Relaxed crystal structures

Zn12TiSi5O24 (P1), relaxed in r2SCANh:
{"group": "P1", "cell": {"a": 8.65, "b": 8.667, "c": 8.653, "alpha": 107.58, "beta": 107.71, "gamma": 108.25}, "sites": [["Zn", "1a", 0.1014, 0.2767, 0.8751], ["Zn", "1a", 0.8946, 0.7164, 0.117], ["Zn", "1a", 0.8749, 0.098, 0.2615], ["Zn", "1a", 0.1302, 0.892, 0.7229], ["Zn", "1a", 0.2766, 0.8665, 0.0968], ["Zn", "1a", 0.7171, 0.1231, 0.8959], ["Zn", "1a", 0.4356, 0.5985, 0.1926], ["Zn", "1a", 0.5548, 0.3834, 0.7874], ["Zn", "1a", 0.1984, 0.4305, 0.604], ["Zn", "1a", 0.7985, 0.5469, 0.3812], ["Zn", "1a", 0.6035, 0.2026, 0.4331], ["Zn", "1a", 0.3798, 0.7863, 0.5528], ["Ti", "1a", 0.7662, 0.9404, 0.5301], ["Si", "1a", 0.2286, 0.046, 0.4534], ["Si", "1a", 0.5357, 0.7578, 0.9378], ["Si", "1a", 0.4585, 0.2277, 0.0482], ["Si", "1a", 0.9436, 0.5334, 0.7597], ["Si", "1a", 0.0535, 0.457, 0.2274], ["O", "1a", 0.751, 0.0773, 0.4108], ["O", "1a", 0.2409, 0.9241, 0.5634], ["O", "1a", 0.4255, 0.7444, 0.0602], ["O", "1a", 0.5697, 0.2459, 0.9278], ["O", "1a", 0.0639, 0.4219, 0.7482], ["O", "1a", 0.9336, 0.5679, 0.24], ["O", "1a", 0.9921, 0.0288, 0.7017], ["O", "1a", 0.0205, 0.9672, 0.3038], ["O", "1a", 0.6877, 0.9639, 0.0142], ["O", "1a", 0.3137, 0.0186, 0.9714], ["O", "1a", 0.0225, 0.6847, 0.9659], ["O", "1a", 0.971, 0.304, 0.0218], ["O", "1a", 0.6814, 0.7058, 0.3756], ["O", "1a", 0.3066, 0.2587, 0.5925], ["O", "1a", 0.3931, 0.6793, 0.7261], ["O", "1a", 0.5989, 0.3043, 0.2588], ["O", "1a", 0.7298, 0.3941, 0.6822], ["O", "1a", 0.266, 0.5974, 0.3033], ["O", "1a", 0.3504, 0.3501, 0.0297], ["O", "1a", 0.6416, 0.6327, 0.9556], ["O", "1a", 0.0363, 0.3522, 0.3543], ["O", "1a", 0.9649, 0.6384, 0.6332], ["O", "1a", 0.3545, 0.0287, 0.3471], ["O", "1a", 0.6261, 0.9632, 0.645]]}

PbZn12Si5O24 (P1), relaxed in r2SCANh:
{"group": "P1", "cell": {"a": 8.671, "b": 8.729, "c": 8.675, "alpha": 107.44, "beta": 106.99, "gamma": 108.94}, "sites": [["Zn", "1a", 0.1014, 0.2767, 0.8751], ["Zn", "1a", 0.8853, 0.7087, 0.1086], ["Zn", "1a", 0.8754, 0.0989, 0.236], ["Zn", "1a", 0.1326, 0.8828, 0.7226], ["Zn", "1a", 0.2726, 0.8579, 0.0894], ["Zn", "1a", 0.7111, 0.1231, 0.8821], ["Zn", "1a", 0.4291, 0.5899, 0.1766], ["Zn", "1a", 0.545, 0.3765, 0.7787], ["Zn", "1a", 0.192, 0.4256, 0.5949], ["Zn", "1a", 0.7986, 0.5343, 0.3762], ["Zn", "1a", 0.5885, 0.1987, 0.4261], ["Zn", "1a", 0.3742, 0.7847, 0.5422], ["Pb", "1a", 0.7758, 0.9423, 0.511], ["Si", "1a", 0.2164, 0.0389, 0.4454], ["Si", "1a", 0.5325, 0.7533, 0.924], ["Si", "1a", 0.455, 0.223, 0.0431], ["Si", "1a", 0.9371, 0.5242, 0.7526], ["Si", "1a", 0.0528, 0.459, 0.2192], ["O", "1a", 0.7442, 0.0937, 0.3805], ["O", "1a", 0.2289, 0.916, 0.5528], ["O", "1a", 0.4239, 0.7405, 0.0493], ["O", "1a", 0.5678, 0.2465, 0.9242], ["O", "1a", 0.0548, 0.4108, 0.7388], ["O", "1a", 0.9327, 0.5667, 0.235], ["O", "1a", 1.0027, 0.0251, 0.7286], ["O", "1a", 0.0049, 0.9602, 0.3029], ["O", "1a", 0.6865, 0.9569, -0.0059], ["O", "1a", 0.3161, 0.0121, 0.967], ["O", "1a", 0.0169, 0.6755, 0.9579], ["O", "1a", 0.966, 0.3052, 0.0154], ["O", "1a", 0.6708, 0.6772, 0.3485], ["O", "1a", 0.2964, 0.2509, 0.585], ["O", "1a", 0.3881, 0.6742, 0.7146], ["O", "1a", 0.5912, 0.2996, 0.2521], ["O", "1a", 0.7224, 0.3882, 0.6749], ["O", "1a", 0.2637, 0.6014, 0.2908], ["O", "1a", 0.3454, 0.3418, 0.0233], ["O", "1a", 0.6361, 0.6279, 0.9417], ["O", "1a", 0.0416, 0.3531, 0.3455], ["O", "1a", 0.9633, 0.6292, 0.6267], ["O", "1a", 0.3374, 0.0237, 0.3331], ["O", "1a", 0.608, 0.978, 0.6299]]}

Zn12ThSi5O24 (P1), relaxed in r2SCANh:
{"group": "P1", "cell": {"a": 8.664, "b": 8.725, "c": 8.716, "alpha": 107.78, "beta": 105.65, "gamma": 109.79}, "sites": [["Zn", "1a", 0.1014, 0.2767, 0.8751], ["Zn", "1a", 0.873, 0.7008, 0.0871], ["Zn", "1a", 0.8623, 0.1037, 0.2057], ["Zn", "1a", 0.1272, 0.8821, 0.7186], ["Zn", "1a", 0.2653, 0.8491, 0.0702], ["Zn", "1a", 0.7018, 0.1227, 0.8611], ["Zn", "1a", 0.433, 0.5944, 0.1674], ["Zn", "1a", 0.5311, 0.3698, 0.7584], ["Zn", "1a", 0.1829, 0.4252, 0.5755], ["Zn", "1a", 0.7916, 0.539, 0.3659], ["Zn", "1a", 0.571, 0.198, 0.3992], ["Zn", "1a", 0.3685, 0.7911, 0.5278], ["Th", "1a", 0.8011, 0.9704, 0.4997], ["Si", "1a", 0.203, 0.034, 0.4267], ["Si", "1a", 0.5249, 0.7485, 0.9011], ["Si", "1a", 0.4501, 0.2252, 0.0291], ["Si", "1a", 0.9246, 0.5102, 0.7299], ["Si", "1a", 0.0489, 0.4659, 0.2064], ["O", "1a", 0.717, 0.092, 0.3364], ["O", "1a", 0.2123, 0.9134, 0.5362], ["O", "1a", 0.4124, 0.7295, 0.0239], ["O", "1a", 0.5645, 0.2503, 0.9102], ["O", "1a", 0.0281, 0.3803, 0.7071], ["O", "1a", 0.9292, 0.5728, 0.2245], ["O", "1a", 0.9996, 0.0214, 0.7459], ["O", "1a", -0.0098, 0.9599, 0.2912], ["O", "1a", 0.6803, 0.9528, -0.0319], ["O", "1a", 0.3176, 0.0106, 0.9556], ["O", "1a", 0.0074, 0.6613, 0.9354], ["O", "1a", 0.9577, 0.3106, 0.0039], ["O", "1a", 0.6694, 0.6818, 0.3344], ["O", "1a", 0.2835, 0.2469, 0.5671], ["O", "1a", 0.3816, 0.6715, 0.6951], ["O", "1a", 0.5784, 0.3076, 0.2366], ["O", "1a", 0.7078, 0.3799, 0.6513], ["O", "1a", 0.2597, 0.6094, 0.2749], ["O", "1a", 0.3436, 0.3451, 0.0082], ["O", "1a", 0.6298, 0.6252, 0.9187], ["O", "1a", 0.04, 0.3562, 0.3291], ["O", "1a", 0.9626, 0.619, 0.6095], ["O", "1a", 0.3203, 0.0161, 0.3106], ["O", "1a", 0.6033, 0.9812, 0.6119]]}

Zn12SnSi5O24 (P1), relaxed in r2SCANh:
{"group": "P1", "cell": {"a": 8.663, "b": 8.701, "c": 8.68, "alpha": 107.54, "beta": 107.36, "gamma": 108.55}, "sites": [["Zn", "1a", 0.1014, 0.2767, 0.8751], ["Zn", "1a", 0.8889, 0.7114, 0.1122], ["Zn", "1a", 0.8741, 0.0978, 0.247], ["Zn", "1a", 0.1324, 0.8863, 0.7223], ["Zn", "1a", 0.2734, 0.8609, 0.0921], ["Zn", "1a", 0.7135, 0.1218, 0.8888], ["Zn", "1a", 0.4309, 0.5919, 0.1826], ["Zn", "1a", 0.5487, 0.3783, 0.7821], ["Zn", "1a", 0.1935, 0.4258, 0.5987], ["Zn", "1a", 0.7989, 0.5392, 0.3778], ["Zn", "1a", 0.594, 0.2007, 0.4278], ["Zn", "1a", 0.3755, 0.7825, 0.5468], ["Sn", "1a", 0.7694, 0.9401, 0.5188], ["Si", "1a", 0.2212, 0.0407, 0.4488], ["Si", "1a", 0.5329, 0.7538, 0.9301], ["Si", "1a", 0.4563, 0.224, 0.0446], ["Si", "1a", 0.9389, 0.5281, 0.7554], ["Si", "1a", 0.0528, 0.4567, 0.2224], ["O", "1a", 0.7468, 0.0862, 0.3939], ["O", "1a", 0.2349, 0.9182, 0.5569], ["O", "1a", 0.4239, 0.7413, 0.0543], ["O", "1a", 0.568, 0.2448, 0.9249], ["O", "1a", 0.0582, 0.4158, 0.7431], ["O", "1a", 0.9328, 0.566, 0.2363], ["O", "1a", 1.0013, 0.0285, 0.7125], ["O", "1a", 0.0106, 0.9617, 0.3042], ["O", "1a", 0.6861, 0.9584, 0.0029], ["O", "1a", 0.3149, 0.014, 0.9686], ["O", "1a", 0.0183, 0.6793, 0.961], ["O", "1a", 0.9681, 0.303, 0.0181], ["O", "1a", 0.6754, 0.6894, 0.3592], ["O", "1a", 0.3005, 0.2531, 0.5879], ["O", "1a", 0.389, 0.6746, 0.7199], ["O", "1a", 0.5949, 0.3011, 0.254], ["O", "1a", 0.7247, 0.3903, 0.6774], ["O", "1a", 0.2644, 0.5977, 0.2961], ["O", "1a", 0.3473, 0.3443, 0.0254], ["O", "1a", 0.6376, 0.6286, 0.9478], ["O", "1a", 0.0386, 0.3519, 0.3493], ["O", "1a", 0.9626, 0.6333, 0.6296], ["O", "1a", 0.3439, 0.0254, 0.3386], ["O", "1a", 0.6155, 0.9681, 0.6377]]}

Zn12GeSi5O24 (P1), relaxed in r2SCANh:
{"group": "P1", "cell": {"a": 8.639, "b": 8.638, "c": 8.639, "alpha": 107.66, "beta": 107.81, "gamma": 108.07}, "sites": [["Zn", "1a", 0.1014, 0.2767, 0.8751], ["Zn", "1a", 0.8955, 0.7185, 0.1189], ["Zn", "1a", 0.8754, 0.0986, 0.2652], ["Zn", "1a", 0.1285, 0.8934, 0.7216], ["Zn", "1a", 0.276, 0.8698, 0.0974], ["Zn", "1a", 0.72, 0.124, 0.8957], ["Zn", "1a", 0.4362, 0.6033, 0.1954], ["Zn", "1a", 0.556, 0.3853, 0.7899], ["Zn", "1a", 0.1998, 0.4338, 0.6059], ["Zn", "1a", 0.7979, 0.5517, 0.3844], ["Zn", "1a", 0.6054, 0.2027, 0.4357], ["Zn", "1a", 0.3837, 0.7891, 0.5537], ["Ge", "1a", 0.7662, 0.9431, 0.5324], ["Si", "1a", 0.2304, 0.0485, 0.4554], ["Si", "1a", 0.5364, 0.7607, 0.9398], ["Si", "1a", 0.4596, 0.2302, 0.0498], ["Si", "1a", 0.9441, 0.535, 0.7616], ["Si", "1a", 0.0531, 0.4586, 0.2293], ["O", "1a", 0.7512, 0.0734, 0.4144], ["O", "1a", 0.2439, 0.927, 0.5662], ["O", "1a", 0.4255, 0.7476, 0.0614], ["O", "1a", 0.5711, 0.2464, 0.9293], ["O", "1a", 0.0646, 0.4232, 0.7492], ["O", "1a", 0.9327, 0.5698, 0.2423], ["O", "1a", 0.985, 0.0268, 0.6979], ["O", "1a", 0.0225, 0.9694, 0.3052], ["O", "1a", 0.6884, 0.9672, 0.0167], ["O", "1a", 0.3115, 0.0218, 0.9716], ["O", "1a", 0.0232, 0.6866, 0.9681], ["O", "1a", 0.9724, 0.3063, 0.0232], ["O", "1a", 0.6829, 0.7157, 0.3841], ["O", "1a", 0.308, 0.2615, 0.595], ["O", "1a", 0.3948, 0.6824, 0.7275], ["O", "1a", 0.5996, 0.307, 0.2616], ["O", "1a", 0.7306, 0.3959, 0.6843], ["O", "1a", 0.2656, 0.5986, 0.3049], ["O", "1a", 0.3524, 0.3544, 0.0308], ["O", "1a", 0.6423, 0.635, 0.9586], ["O", "1a", 0.0354, 0.3532, 0.356], ["O", "1a", 0.9648, 0.6404, 0.6352], ["O", "1a", 0.3558, 0.0309, 0.3487], ["O", "1a", 0.6297, 0.9661, 0.6429]]}

Zn12ZrSi5O24 (P1), relaxed in r2SCANh:
{"group": "P1", "cell": {"a": 8.637, "b": 8.735, "c": 8.685, "alpha": 107.8, "beta": 107.05, "gamma": 108.58}, "sites": [["Zn", "1a", 0.1014, 0.2767, 0.8751], ["Zn", "1a", 0.8873, 0.7095, 0.1166], ["Zn", "1a", 0.8727, 0.0985, 0.2484], ["Zn", "1a", 0.1323, 0.8862, 0.726], ["Zn", "1a", 0.2722, 0.8596, 0.094], ["Zn", "1a", 0.7123, 0.1189, 0.8901], ["Zn", "1a", 0.4318, 0.5896, 0.1825], ["Zn", "1a", 0.5476, 0.3767, 0.785], ["Zn", "1a", 0.1933, 0.4247, 0.6001], ["Zn", "1a", 0.7976, 0.5369, 0.3788], ["Zn", "1a", 0.5912, 0.2013, 0.4278], ["Zn", "1a", 0.3752, 0.7807, 0.5491], ["Zr", "1a", 0.7714, 0.9394, 0.5166], ["Si", "1a", 0.2193, 0.0392, 0.4528], ["Si", "1a", 0.5328, 0.7524, 0.9317], ["Si", "1a", 0.4549, 0.2226, 0.0458], ["Si", "1a", 0.9375, 0.5281, 0.7572], ["Si", "1a", 0.0538, 0.455, 0.2236], ["O", "1a", 0.7461, 0.0902, 0.3958], ["O", "1a", 0.2358, 0.9171, 0.5598], ["O", "1a", 0.4238, 0.741, 0.0566], ["O", "1a", 0.5677, 0.2428, 0.9264], ["O", "1a", 0.0579, 0.4169, 0.7454], ["O", "1a", 0.9339, 0.5642, 0.2386], ["O", "1a", 1.0065, 0.0315, 0.7114], ["O", "1a", 0.0061, 0.9595, 0.3124], ["O", "1a", 0.6869, 0.9562, 0.0041], ["O", "1a", 0.3149, 0.0128, 0.9715], ["O", "1a", 0.0162, 0.679, 0.963], ["O", "1a", 0.9678, 0.301, 0.0192], ["O", "1a", 0.6766, 0.6864, 0.354], ["O", "1a", 0.2992, 0.2515, 0.5914], ["O", "1a", 0.3891, 0.673, 0.7218], ["O", "1a", 0.5923, 0.3007, 0.255], ["O", "1a", 0.7231, 0.3893, 0.6787], ["O", "1a", 0.2656, 0.5966, 0.2975], ["O", "1a", 0.3463, 0.3425, 0.0255], ["O", "1a", 0.637, 0.6271, 0.9497], ["O", "1a", 0.0407, 0.3506, 0.3504], ["O", "1a", 0.961, 0.6331, 0.6317], ["O", "1a", 0.3407, 0.0245, 0.3401], ["O", "1a", 0.6182, 0.9613, 0.6407]]}
